Relaxed structures from a DFT study of these cases:
- bis(ethylcyclopentadienyl)ruthenium adsorbed on a full inhibitor layer of 1,3-dimethylimidazol-2-ylidene (bound by IMe → C5H7N2* + ½ H2; 3.8 per nm²) on bare Ru(0001)
- the reaction Ru(EtCp)2 → C14H17Ru* + H* (by C-H scission; Ru(EtCp)2 = bis(ethylcyclopentadienyl)ruthenium) at a full inhibitor layer of 1,3-dimethylimidazol-2-ylidene (bound by IMe → C5H7N2* + ½ H2; 3.8 per nm²) on bare Ru(0001)
- bis(ethylcyclopentadienyl)ruthenium adsorbed on a full inhibitor layer of 1,3-dimethylimidazol-2-ylidene (bound by IMe → C5H7N2* + ½ H2; 3.8 per nm²), less one molecule per cell, on bare Ru(0001)
- the reaction Ru(EtCp)2 → C14H17Ru* + H* (by C-H scission; Ru(EtCp)2 = bis(ethylcyclopentadienyl)ruthenium) at a full inhibitor layer of 1,3-dimethylimidazol-2-ylidene (bound by IMe → C5H7N2* + ½ H2; 3.8 per nm²), less one molecule per cell, on bare Ru(0001)

They can include metastable forms and reference structures, such as a clean host or a free molecule. Learned potentials proposed many of the starting structures, and made any amorphous part.

A slab (C44H60N12Ru101), relaxed in r2SCAN+rVV10 with the first 50 atoms held:
217
Lattice="13.485 0 0 -6.7425 11.6784 0 0 0 30" pbc="T T F"
Ru 0 1.557 6
Ru 2.697 1.557 6
Ru 5.394 1.557 6
Ru 8.091 1.557 6
Ru 10.788 1.557 6
Ru -1.349 3.893 6
Ru 1.348 3.893 6
Ru 4.045 3.893 6
Ru 6.742 3.893 6
Ru 9.439 3.893 6
Ru -2.697 6.229 6
Ru 0 6.229 6
Ru 2.697 6.229 6
Ru 5.394 6.229 6
Ru 8.091 6.229 6
Ru -4.046 8.564 6
Ru -1.349 8.564 6
Ru 1.348 8.564 6
Ru 4.045 8.564 6
Ru 6.742 8.564 6
Ru -5.394 10.9 6
Ru -2.697 10.9 6
Ru 0 10.9 6
Ru 2.697 10.9 6
Ru 5.394 10.9 6
Ru 1.348 0.779 8.126
Ru 4.045 0.779 8.126
Ru 6.742 0.779 8.126
Ru 9.439 0.779 8.126
Ru 12.136 0.779 8.126
Ru 0 3.114 8.126
Ru 2.697 3.114 8.126
Ru 5.394 3.114 8.126
Ru 8.091 3.114 8.126
Ru 10.788 3.114 8.126
Ru -1.349 5.45 8.126
Ru 1.348 5.45 8.126
Ru 4.045 5.45 8.126
Ru 6.742 5.45 8.126
Ru 9.439 5.45 8.126
Ru -2.697 7.786 8.126
Ru 0 7.786 8.126
Ru 2.697 7.786 8.126
Ru 5.394 7.786 8.126
Ru 8.091 7.786 8.126
Ru -4.046 10.121 8.126
Ru -1.349 10.121 8.126
Ru 1.348 10.121 8.126
Ru 4.045 10.121 8.126
Ru 6.742 10.121 8.126
Ru 8.097 1.548 10.235
Ru 2.697 1.553 10.245
Ru 5.399 1.553 10.246
Ru 10.788 1.559 10.232
Ru 1.342 3.903 10.232
Ru 4.05 3.898 10.245
Ru 6.731 3.891 10.239
Ru 9.455 3.9 10.247
Ru -2.689 6.229 10.235
Ru 0 6.204 10.249
Ru 2.695 6.215 10.246
Ru 5.395 6.22 10.232
Ru 8.091 6.228 10.249
Ru 4.04 8.538 10.242
Ru -4.05 8.572 10.234
Ru -1.358 8.579 10.241
Ru 6.752 8.561 10.242
Ru -5.381 10.902 10.244
Ru -2.688 10.893 10.242
Ru 5.388 10.897 10.246
Ru 0 1.565 10.255
Ru -1.329 3.876 10.252
Ru 1.342 8.562 10.272
Ru 0.013 10.905 10.275
Ru 2.68 10.899 10.255
Ru 12.174 0.714 12.296
Ru 1.408 0.796 12.258
Ru 4.041 0.805 12.271
Ru 9.465 0.773 12.338
Ru 2.712 3.122 12.265
Ru 5.369 3.121 12.268
Ru 8.119 3.15 12.26
Ru 10.777 3.085 12.268
Ru 1.34 5.424 12.292
Ru 6.756 5.423 12.271
Ru 9.428 5.43 12.275
Ru 2.696 7.731 12.269
Ru 8.126 7.743 12.312
Ru -2.639 7.795 12.293
Ru -0.042 7.785 12.296
Ru 5.389 7.804 12.31
Ru 4.044 10.092 12.261
Ru 6.755 10.114 12.263
Ru 6.745 0.881 12.387
Ru -1.384 5.361 12.395
Ru 4.078 5.454 12.448
Ru -4.065 10.108 12.422
Ru 1.412 10.053 12.421
Ru -1.305 10.219 12.388
Ru 0.045 3.041 12.492
C -1.701 7.774 14.179
H -0.583 7.963 14.19
C 12.779 0.138 14.255
H 6.823 11.025 14.317
C 9.567 0.636 14.443
C 6.52 1.134 14.418
H 11.216 2.77 14.405
C -1.944 5.37 14.384
H 1.452 7.258 14.419
C 8.367 7.466 14.397
C 5.151 8.089 14.405
C -4.4 9.872 14.44
C 2.028 9.931 14.434
C 0.135 2.514 14.479
H 8.051 3.471 14.494
C 4.326 5.719 14.456
C -1.088 10.49 14.525
H 9.177 6.77 14.646
H 4.377 8.83 14.644
H 3.785 0.51 14.692
H 2.861 3.378 14.672
H 1.283 4.915 14.672
H 10.538 0.956 14.802
H 7.456 7.052 14.84
H -2.103 8.592 14.761
H 5.2 11.396 14.822
H 2.154 1.101 14.95
H 8.82 1.296 14.876
H 6.461 4.109 14.894
H 6.072 8.457 14.863
H -0.384 9.74 14.88
N -0.206 1.286 15.02
H 4.509 2.862 14.993
N -1.919 6.6 14.966
H -2.057 10.286 14.976
N 2.617 11.005 15.043
N 6.089 0.06 15.125
N 4.788 6.848 15.09
N -4.839 8.735 15.072
C 7.243 3.427 15.242
C 2.926 0.456 15.365
N 6.76 2.079 15.404
H 9.756 3.056 15.385
C 10.833 3.176 15.35
C 3.693 3.474 15.379
N -2.302 4.559 15.433
C 1.531 7.628 15.45
N 4.084 4.854 15.504
N 2.014 8.988 15.454
N -4.269 10.771 15.48
N 0.482 3.242 15.603
C 0.873 4.629 15.649
H 0.023 5.269 15.876
H 0.549 7.565 15.927
H 2.24 7.006 15.996
H 11.294 2.622 16.17
H 7.643 3.767 16.2
C -2.226 6.571 16.303
H 3.219 0.807 16.355
C -0.074 1.268 16.387
H 3.386 3.108 16.361
H 1.634 4.759 16.42
C -4.976 8.924 16.429
C 2.952 10.752 16.351
C 6.064 0.297 16.479
C 4.835 6.685 16.455
C -2.475 5.272 16.602
C 2.57 9.484 16.611
C 6.48 1.572 16.658
C 4.39 5.432 16.719
C -4.619 10.205 16.689
C 0.357 2.497 16.758
H -2.272 7.468 16.898
H 13.2 0.382 16.962
H 3.434 11.489 16.969
H 5.171 7.473 17.107
H 8.174 8.134 17.079
H -0.986 11.218 17.181
H 9.291 1.869 17.374
H 8.373 5.591 17.415
H 6.628 2.165 17.546
H 10.682 4.795 17.511
H 2.663 8.876 17.495
H 4.254 4.905 17.648
H -4.589 10.764 17.608
H 0.581 2.912 17.727
C 9.461 1.967 18.435
H 6.216 4.381 18.45
C 8.173 5.441 18.466
H 11.458 2.975 18.562
C 7.027 4.801 19.023
C 10.598 2.559 19.065
H 7.644 1.001 19.313
C 8.581 1.517 19.465
C 9.007 5.86 19.547
H -3.534 6.376 19.457
Ru 8.802 3.682 19.62
H 4.589 3.635 20.045
H 5.78 2.411 20.48
C 10.41 2.481 20.478
C 7.134 4.822 20.451
C 9.158 1.832 20.736
C 8.366 5.481 20.767
C 5.197 3.25 20.866
H 11.096 2.851 21.224
C 6.114 4.328 21.43
H 4.515 2.876 21.631
H 5.507 5.178 21.766
H 8.742 5.665 21.763
H 7.495 1.512 22.01
C 8.587 1.467 22.071
H 8.833 0.419 22.282
H 6.628 3.954 22.32
H 8.891 3.394 23.008
C 9.081 2.34 23.218
H 10.155 2.221 23.372
H 8.583 2.076 24.151

A slab (C44H60N12Ru101), relaxed in r2SCAN+rVV10 with the first 50 atoms held:
217
Lattice="13.485 0 0 -6.7425 11.6784 0 0 0 30" pbc="T T F"
Ru 0 1.557 6
Ru 2.697 1.557 6
Ru 5.394 1.557 6
Ru 8.091 1.557 6
Ru 10.788 1.557 6
Ru -1.349 3.893 6
Ru 1.348 3.893 6
Ru 4.045 3.893 6
Ru 6.742 3.893 6
Ru 9.439 3.893 6
Ru -2.697 6.229 6
Ru 0 6.229 6
Ru 2.697 6.229 6
Ru 5.394 6.229 6
Ru 8.091 6.229 6
Ru -4.046 8.564 6
Ru -1.349 8.564 6
Ru 1.348 8.564 6
Ru 4.045 8.564 6
Ru 6.742 8.564 6
Ru -5.394 10.9 6
Ru -2.697 10.9 6
Ru 0 10.9 6
Ru 2.697 10.9 6
Ru 5.394 10.9 6
Ru 1.348 0.779 8.126
Ru 4.045 0.779 8.126
Ru 6.742 0.779 8.126
Ru 9.439 0.779 8.126
Ru 12.136 0.779 8.126
Ru 0 3.114 8.126
Ru 2.697 3.114 8.126
Ru 5.394 3.114 8.126
Ru 8.091 3.114 8.126
Ru 10.788 3.114 8.126
Ru -1.349 5.45 8.126
Ru 1.348 5.45 8.126
Ru 4.045 5.45 8.126
Ru 6.742 5.45 8.126
Ru 9.439 5.45 8.126
Ru -2.697 7.786 8.126
Ru 0 7.786 8.126
Ru 2.697 7.786 8.126
Ru 5.394 7.786 8.126
Ru 8.091 7.786 8.126
Ru -4.046 10.121 8.126
Ru -1.349 10.121 8.126
Ru 1.348 10.121 8.126
Ru 4.045 10.121 8.126
Ru 6.742 10.121 8.126
Ru 8.097 1.548 10.235
Ru 2.697 1.552 10.245
Ru 5.399 1.553 10.245
Ru 10.788 1.559 10.232
Ru 1.342 3.903 10.232
Ru 4.049 3.899 10.244
Ru 6.731 3.892 10.238
Ru 9.455 3.9 10.246
Ru -2.688 6.229 10.235
Ru -0.001 6.204 10.25
Ru 2.695 6.215 10.246
Ru 5.394 6.221 10.232
Ru 8.091 6.228 10.249
Ru 4.039 8.539 10.243
Ru -4.05 8.572 10.233
Ru -1.358 8.579 10.242
Ru 6.751 8.562 10.242
Ru -5.382 10.902 10.244
Ru -2.688 10.893 10.242
Ru 5.388 10.897 10.246
Ru 0 1.565 10.255
Ru -1.329 3.876 10.251
Ru 1.342 8.562 10.272
Ru 0.013 10.905 10.275
Ru 2.681 10.899 10.255
Ru 12.175 0.714 12.297
Ru 1.407 0.796 12.258
Ru 4.041 0.805 12.271
Ru 9.464 0.774 12.337
Ru 2.712 3.122 12.265
Ru 5.369 3.121 12.267
Ru 8.118 3.15 12.26
Ru 10.777 3.086 12.267
Ru 1.34 5.424 12.293
Ru 6.755 5.423 12.271
Ru 9.428 5.431 12.275
Ru 2.696 7.731 12.27
Ru 8.125 7.743 12.312
Ru -2.639 7.795 12.292
Ru -0.042 7.785 12.297
Ru 5.389 7.804 12.311
Ru 4.045 10.092 12.261
Ru 6.755 10.113 12.263
Ru 6.744 0.88 12.387
Ru -1.385 5.361 12.396
Ru -4.066 10.108 12.421
Ru 1.414 10.054 12.422
Ru -1.305 10.219 12.389
Ru 0.043 3.042 12.488
Ru 4.077 5.452 12.451
C -1.699 7.774 14.177
H -0.58 7.96 14.191
C 12.78 0.146 14.259
H 6.823 11.032 14.323
C 9.567 0.643 14.442
C 6.522 1.132 14.419
H 11.179 2.776 14.405
C -1.947 5.37 14.387
H 1.462 7.266 14.42
C 8.366 7.467 14.397
C 5.152 8.083 14.407
C -4.399 9.872 14.44
C 2.029 9.937 14.436
C 0.137 2.521 14.476
H 8.073 3.461 14.502
C 4.336 5.711 14.46
C -1.085 10.489 14.527
H 9.174 6.768 14.646
H 4.368 8.814 14.647
H 3.785 0.506 14.683
H 2.878 3.374 14.672
H 1.343 4.905 14.671
H 10.541 0.958 14.798
H 7.454 7.054 14.84
H -2.101 8.594 14.757
H 5.2 11.405 14.827
H 8.826 1.311 14.873
H 6.471 4.097 14.856
H 6.068 8.463 14.865
H -0.383 9.738 14.883
H 2.158 1.103 14.958
N -0.204 1.295 15.021
H 4.519 2.844 15.006
N -1.923 6.602 14.965
H -2.055 10.286 14.979
N 2.609 11.016 15.046
N 6.093 0.058 15.128
N 4.806 6.837 15.092
N -4.838 8.735 15.072
C 7.247 3.425 15.231
C 2.932 0.454 15.364
N 6.766 2.077 15.402
H 9.76 3.05 15.446
C 10.834 3.177 15.366
C 3.705 3.465 15.384
N -2.31 4.563 15.437
N 4.107 4.841 15.508
C 1.544 7.633 15.451
N 2.014 8.997 15.458
N -4.266 10.77 15.48
N 0.491 3.252 15.596
C 0.888 4.638 15.634
H 0.033 5.287 15.81
H 0.565 7.559 15.934
H 2.262 7.015 15.992
H 11.33 2.623 16.163
H 7.623 3.78 16.194
C -2.239 6.578 16.3
H 3.236 0.802 16.352
C -0.063 1.28 16.388
H 3.387 3.105 16.365
H 1.615 4.776 16.434
C -4.972 8.923 16.429
C 2.935 10.769 16.358
C 6.072 0.297 16.482
C 4.873 6.668 16.456
C -2.492 5.28 16.601
C 2.559 9.499 16.618
C 6.488 1.573 16.658
C 4.434 5.413 16.721
C -4.614 10.204 16.689
C 0.372 2.509 16.753
H -2.29 7.478 16.89
H 13.212 0.395 16.966
H 3.407 11.511 16.977
H 5.217 7.454 17.106
H 8.18 8.133 17.081
H -0.978 11.22 17.185
H 9.238 1.896 17.408
H 8.188 5.573 17.416
H 6.632 2.17 17.545
H 10.653 4.807 17.508
H 2.649 8.894 17.504
H 4.316 4.879 17.648
H -4.58 10.763 17.609
H 0.604 2.925 17.72
C 9.447 2.016 18.461
H 11.461 2.991 18.483
C 8.117 5.47 18.489
H 6.16 4.44 18.772
C 10.618 2.601 19.034
C 7.039 4.878 19.215
H -3.475 6.428 19.206
H 7.649 1.097 19.424
C 9.083 5.926 19.438
C 8.6 1.597 19.531
Ru 8.863 3.76 19.644
H -0.586 3.987 20.088
C 10.498 2.561 20.461
H 4.89 3.537 20.593
C 7.326 4.963 20.616
C 8.595 5.617 20.744
C 9.245 1.934 20.76
H -1.792 5.059 20.793
C -1.141 4.208 21.002
H 6.184 2.474 21.145
C 5.566 3.329 21.425
C 11.522 3.008 21.457
H 12.194 2.167 21.67
C 6.44 4.536 21.744
H 9.091 5.839 21.678
H 8.861 1.749 21.753
H -0.419 4.499 21.765
H 5.8 5.382 22.025
H 4.955 3.052 22.284
H 11.016 3.239 22.398
H 7.064 4.324 22.617

A slab (C44H60N12Ru101), relaxed in r2SCAN+rVV10 with the first 50 atoms held:
217
Lattice="13.485 0 0 -6.7425 11.6784 0 0 0 30" pbc="T T F"
Ru 0 1.557 6
Ru 2.697 1.557 6
Ru 5.394 1.557 6
Ru 8.091 1.557 6
Ru 10.788 1.557 6
Ru -1.349 3.893 6
Ru 1.348 3.893 6
Ru 4.045 3.893 6
Ru 6.742 3.893 6
Ru 9.439 3.893 6
Ru -2.697 6.229 6
Ru 0 6.229 6
Ru 2.697 6.229 6
Ru 5.394 6.229 6
Ru 8.091 6.229 6
Ru -4.046 8.564 6
Ru -1.349 8.564 6
Ru 1.348 8.564 6
Ru 4.045 8.564 6
Ru 6.742 8.564 6
Ru -5.394 10.9 6
Ru -2.697 10.9 6
Ru 0 10.9 6
Ru 2.697 10.9 6
Ru 5.394 10.9 6
Ru 1.348 0.779 8.126
Ru 4.045 0.779 8.126
Ru 6.742 0.779 8.126
Ru 9.439 0.779 8.126
Ru 12.136 0.779 8.126
Ru 0 3.114 8.126
Ru 2.697 3.114 8.126
Ru 5.394 3.114 8.126
Ru 8.091 3.114 8.126
Ru 10.788 3.114 8.126
Ru -1.349 5.45 8.126
Ru 1.348 5.45 8.126
Ru 4.045 5.45 8.126
Ru 6.742 5.45 8.126
Ru 9.439 5.45 8.126
Ru -2.697 7.786 8.126
Ru 0 7.786 8.126
Ru 2.697 7.786 8.126
Ru 5.394 7.786 8.126
Ru 8.091 7.786 8.126
Ru -4.046 10.121 8.126
Ru -1.349 10.121 8.126
Ru 1.348 10.121 8.126
Ru 4.045 10.121 8.126
Ru 6.742 10.121 8.126
Ru 8.091 1.548 10.244
Ru -0.004 1.565 10.246
Ru 2.692 1.567 10.243
Ru 10.792 1.558 10.226
Ru -1.344 3.893 10.234
Ru 1.348 3.896 10.218
Ru 4.063 3.903 10.242
Ru -0.007 6.206 10.248
Ru 2.702 6.209 10.25
Ru 4.043 8.541 10.223
Ru -4.041 8.566 10.242
Ru -1.355 8.572 10.219
Ru 1.342 8.569 10.245
Ru 6.762 8.551 10.242
Ru -5.383 10.913 10.229
Ru -2.686 10.909 10.228
Ru 5.379 10.909 10.24
Ru 5.404 1.566 10.256
Ru 6.748 3.906 10.257
Ru 9.431 3.889 10.266
Ru -2.707 6.216 10.252
Ru 5.423 6.201 10.259
Ru 8.096 6.213 10.292
Ru 0.016 10.913 10.256
Ru 2.681 10.904 10.255
Ru 1.376 0.823 12.246
Ru -0.008 7.761 12.245
Ru 6.746 10.128 12.234
Ru 12.175 0.734 12.302
Ru 4.052 0.839 12.264
Ru 9.453 0.753 12.32
Ru 2.714 3.136 12.263
Ru 8.092 3.101 12.294
Ru 10.827 3.067 12.264
Ru 5.366 3.151 12.292
Ru -1.305 5.436 12.291
Ru 1.328 5.435 12.279
Ru 2.636 7.74 12.252
Ru -2.682 7.779 12.298
Ru 5.375 7.83 12.272
Ru 8.088 7.862 12.327
Ru -1.344 10.14 12.293
Ru 4.037 10.055 12.267
Ru 6.719 0.828 12.415
Ru 4.021 5.506 12.428
Ru 1.369 10.06 12.409
Ru -4.052 10.208 12.356
Ru 0.009 3.083 12.455
Ru 9.574 5.374 12.492
Ru 6.747 5.474 12.556
H 8.145 4.675 13.35
C 4.715 8.553 14.166
H 4.062 9.469 14.242
C 12.791 0.223 14.282
C 3.746 6.219 14.344
C 9.506 0.548 14.414
C -0.024 2.64 14.435
H 10.1 2.759 14.371
C -3.079 5.333 14.437
C -2.492 7.712 14.375
C 8.033 8.178 14.399
C -1.309 10.142 14.376
C -4.419 10.436 14.376
H 6.839 11.135 14.372
C 6.429 0.702 14.467
H 0.72 7.486 14.477
C 1.717 9.972 14.468
H 3.931 1.029 14.561
H 7.939 2.915 14.643
H 2.636 3.742 14.65
H -1.44 7.866 14.572
H 1.124 5.138 14.736
H 8.725 7.411 14.719
H -0.663 9.338 14.693
H 10.495 0.773 14.794
H 8.829 1.301 14.784
C 6.503 5.697 14.787
H 7.07 7.944 14.827
H 5.569 8.83 14.794
H -2.298 9.954 14.757
H 5.206 11.482 14.841
H 2.327 1.68 14.91
H 5.713 4.965 14.922
H 6.013 6.649 14.909
N 4.017 7.471 14.879
H -3.043 8.496 14.874
N -0.241 1.407 15.017
N -5.047 9.419 15.023
H -0.569 5.366 15.11
N -2.798 6.5 15.068
N 2.355 11.007 15.071
N -0.86 11.301 15.07
C 3.095 0.997 15.27
H 4.252 3.542 15.316
H 6.431 3.531 15.25
C 10.418 3.011 15.39
N -4.173 11.342 15.392
N 6.696 1.512 15.533
C 7.221 2.826 15.461
N 0.176 3.458 15.526
C 3.292 4.043 15.474
N 10.532 4.425 15.473
C 0.344 4.882 15.458
N 3.449 5.472 15.464
C 0.86 7.819 15.516
N 1.454 9.127 15.53
H 11.363 2.533 15.61
H 8.213 4.777 15.823
C 7.493 5.572 15.966
H 1.538 7.126 16.007
H -0.097 7.819 16.042
H 9.67 2.649 16.091
H 8.099 6.47 16.055
H 3.465 1.312 16.246
C 3.967 7.449 16.255
C -0.164 1.47 16.39
H 7.691 3.055 16.414
H 2.863 3.739 16.43
C -2.568 6.355 16.413
C -5.183 9.659 16.37
C 2.475 10.842 16.43
C -0.948 11.425 16.433
H 0.609 5.244 16.452
C 3.601 6.204 16.623
C -4.629 10.871 16.603
C 6.308 0.96 16.734
C 0.096 2.76 16.715
C -2.655 5.032 16.665
C 1.902 9.655 16.722
H 4.192 8.324 16.837
H -0.311 0.597 17.002
H -2.344 7.2 17.043
H 7.827 8.95 17.023
H -1.362 10.643 17.045
H 2.939 11.588 17.053
H 5.634 3.502 17.285
C 6.784 5.439 17.298
H -4.533 11.452 17.504
H -2.506 4.459 17.56
H 3.473 5.765 17.596
H 6.45 1.478 17.665
H 0.215 3.242 17.67
H 1.781 9.128 17.652
C 5.903 4.415 17.79
C 6.778 6.464 18.298
H 7.368 7.367 18.255
H 9.761 2.966 18.428
H 8.008 1.022 19.01
C 5.352 4.823 19.044
C 9.315 3.426 19.299
Ru 7.491 4.645 19.283
H 10.287 5.45 19.423
C 5.896 6.104 19.362
H 4.644 4.263 19.639
C 9.603 4.721 19.83
C 7.879 1.378 20.035
C 8.333 2.798 20.13
H 5.686 6.688 20.246
H 6.81 1.311 20.262
H 9.733 0.509 20.757
H 1.592 11.112 20.9
C 8.665 0.471 20.985
C 8.802 4.9 20.998
C 8.017 3.721 21.179
H 8.781 5.781 21.622
H 8.537 0.787 22.021
H 7.305 3.547 21.973

A slab (C44H60N12Ru101), relaxed in r2SCAN+rVV10 with the first 50 atoms held:
217
Lattice="13.485 0 0 -6.7425 11.6784 0 0 0 30" pbc="T T F"
Ru 0 1.557 6
Ru 2.697 1.557 6
Ru 5.394 1.557 6
Ru 8.091 1.557 6
Ru 10.788 1.557 6
Ru -1.349 3.893 6
Ru 1.348 3.893 6
Ru 4.045 3.893 6
Ru 6.742 3.893 6
Ru 9.439 3.893 6
Ru -2.697 6.229 6
Ru 0 6.229 6
Ru 2.697 6.229 6
Ru 5.394 6.229 6
Ru 8.091 6.229 6
Ru -4.046 8.564 6
Ru -1.349 8.564 6
Ru 1.348 8.564 6
Ru 4.045 8.564 6
Ru 6.742 8.564 6
Ru -5.394 10.9 6
Ru -2.697 10.9 6
Ru 0 10.9 6
Ru 2.697 10.9 6
Ru 5.394 10.9 6
Ru 1.348 0.779 8.126
Ru 4.045 0.779 8.126
Ru 6.742 0.779 8.126
Ru 9.439 0.779 8.126
Ru 12.136 0.779 8.126
Ru 0 3.114 8.126
Ru 2.697 3.114 8.126
Ru 5.394 3.114 8.126
Ru 8.091 3.114 8.126
Ru 10.788 3.114 8.126
Ru -1.349 5.45 8.126
Ru 1.348 5.45 8.126
Ru 4.045 5.45 8.126
Ru 6.742 5.45 8.126
Ru 9.439 5.45 8.126
Ru -2.697 7.786 8.126
Ru 0 7.786 8.126
Ru 2.697 7.786 8.126
Ru 5.394 7.786 8.126
Ru 8.091 7.786 8.126
Ru -4.046 10.121 8.126
Ru -1.349 10.121 8.126
Ru 1.348 10.121 8.126
Ru 4.045 10.121 8.126
Ru 6.742 10.121 8.126
Ru 8.09 1.547 10.243
Ru -0.004 1.565 10.246
Ru 2.692 1.566 10.245
Ru 10.792 1.558 10.226
Ru -1.343 3.893 10.233
Ru 1.348 3.896 10.219
Ru 4.062 3.904 10.244
Ru -2.706 6.215 10.248
Ru -0.007 6.205 10.248
Ru 4.043 8.54 10.225
Ru -4.042 8.568 10.24
Ru -1.354 8.572 10.214
Ru 1.343 8.569 10.244
Ru 6.761 8.551 10.242
Ru -5.384 10.913 10.231
Ru -2.688 10.91 10.226
Ru 5.379 10.908 10.242
Ru 5.404 1.565 10.26
Ru 6.748 3.904 10.259
Ru 9.431 3.889 10.264
Ru 2.702 6.209 10.25
Ru 5.422 6.201 10.26
Ru 8.096 6.213 10.291
Ru 0.017 10.915 10.255
Ru 2.681 10.903 10.255
Ru 1.374 0.823 12.248
Ru -0.008 7.762 12.243
Ru 6.744 10.127 12.235
Ru 12.171 0.735 12.303
Ru 4.05 0.838 12.266
Ru 9.446 0.757 12.319
Ru 2.713 3.136 12.265
Ru 8.091 3.096 12.295
Ru 10.827 3.066 12.261
Ru 5.365 3.15 12.295
Ru -1.306 5.436 12.293
Ru 1.331 5.434 12.28
Ru 2.639 7.742 12.252
Ru -2.678 7.781 12.286
Ru 5.374 7.831 12.276
Ru 8.086 7.864 12.325
Ru -1.344 10.14 12.282
Ru 4.037 10.058 12.269
Ru 6.713 0.831 12.435
Ru 4.023 5.506 12.439
Ru 1.371 10.062 12.407
Ru -4.055 10.21 12.359
Ru 0.008 3.083 12.457
Ru 9.576 5.376 12.48
Ru 6.75 5.472 12.541
H 8.153 4.656 13.333
C 4.733 8.541 14.182
C 12.752 0.238 14.295
H 4.069 9.446 14.263
C 9.458 0.583 14.415
C -0.052 2.652 14.441
H 10.143 2.776 14.35
C -3.022 5.334 14.417
C 3.779 6.202 14.367
C -2.469 7.718 14.354
C 8.039 8.181 14.395
C -1.314 10.124 14.357
C -4.438 10.445 14.38
H 6.8 11.153 14.397
C 6.377 0.697 14.498
H 0.768 7.481 14.468
C 1.715 9.987 14.465
H 3.892 1.056 14.597
H -1.421 7.897 14.55
H 7.722 2.945 14.679
H 2.666 3.739 14.653
H 1.156 5.123 14.735
H 8.78 7.45 14.683
H -0.647 9.336 14.672
H -2.303 9.909 14.72
H 10.444 0.815 14.798
H 8.77 1.336 14.771
C 6.553 5.664 14.757
H 7.103 7.898 14.849
H 5.594 8.826 14.795
H 5.159 11.499 14.845
H 2.269 1.683 14.892
H 5.766 4.932 14.908
H 6.079 6.615 14.944
N 4.058 7.45 14.903
H -3.04 8.485 14.859
N -0.289 1.426 15.027
N -2.741 6.503 15.043
N -5.077 9.43 15.019
H -0.533 5.395 15.095
N 2.318 11.04 15.073
N -0.914 11.282 15.071
C 3.037 1.016 15.281
C 10.385 3.031 15.389
H 4.255 3.508 15.367
N -4.213 11.353 15.398
N 0.159 3.472 15.528
H 6.301 3.531 15.5
C 3.302 4.03 15.497
N 10.581 4.436 15.461
C 0.363 4.891 15.453
N 3.483 5.456 15.488
C 0.893 7.818 15.508
N 1.468 9.134 15.525
N 6.57 1.501 15.585
C 7.101 2.809 15.567
H 8.251 4.613 15.62
H 11.274 2.501 15.712
C 7.646 5.483 15.821
H 8.349 6.305 15.781
H 9.549 2.734 16.015
H 1.574 7.134 16.009
H -0.07 7.806 16.024
H 3.368 1.342 16.267
C 4.005 7.432 16.279
C -0.216 1.494 16.4
H 2.835 3.734 16.438
H 0.63 5.252 16.447
C -2.524 6.37 16.39
C -5.245 9.673 16.363
C 2.431 10.879 16.433
C -1.079 11.393 16.428
H 7.656 2.975 16.489
C 3.635 6.188 16.648
C -4.698 10.887 16.601
C 0.065 2.781 16.719
C -2.624 5.05 16.653
C 1.89 9.675 16.721
C 6.128 0.938 16.76
H 4.224 8.31 16.859
H 13.104 0.628 17.016
H -2.3 7.219 17.014
H 7.752 8.963 17.009
H -1.52 10.601 17.008
H 2.868 11.637 17.061
C 7.143 5.481 17.248
H 5.461 3.997 17.377
H -4.623 11.474 17.501
H -2.518 4.497 17.566
H 3.49 5.753 17.621
H 6.178 1.475 17.691
H 0.186 3.267 17.673
H 1.776 9.146 17.651
C 6.06 4.758 17.852
H 10.058 2.709 18.1
H 8.465 7.044 18.121
C 7.621 6.382 18.253
H 7.864 1.409 18.877
C 9.478 2.941 18.98
Ru 7.797 4.367 19.126
C 5.837 5.259 19.174
C 8.309 2.242 19.4
C 6.815 6.269 19.427
H 5.223 2.39 19.9
H 10.596 4.636 19.941
H 5.068 4.932 19.861
C 9.77 3.94 19.959
H 5.925 0.79 20.147
H 6.928 6.835 20.34
C 7.864 2.796 20.642
C 5.586 1.693 20.659
C 8.779 3.845 20.984
H 4.749 1.412 21.301
C 6.71 2.326 21.471
H 8.717 4.465 21.866
H 6.323 3.172 22.047
H 7.076 1.599 22.207
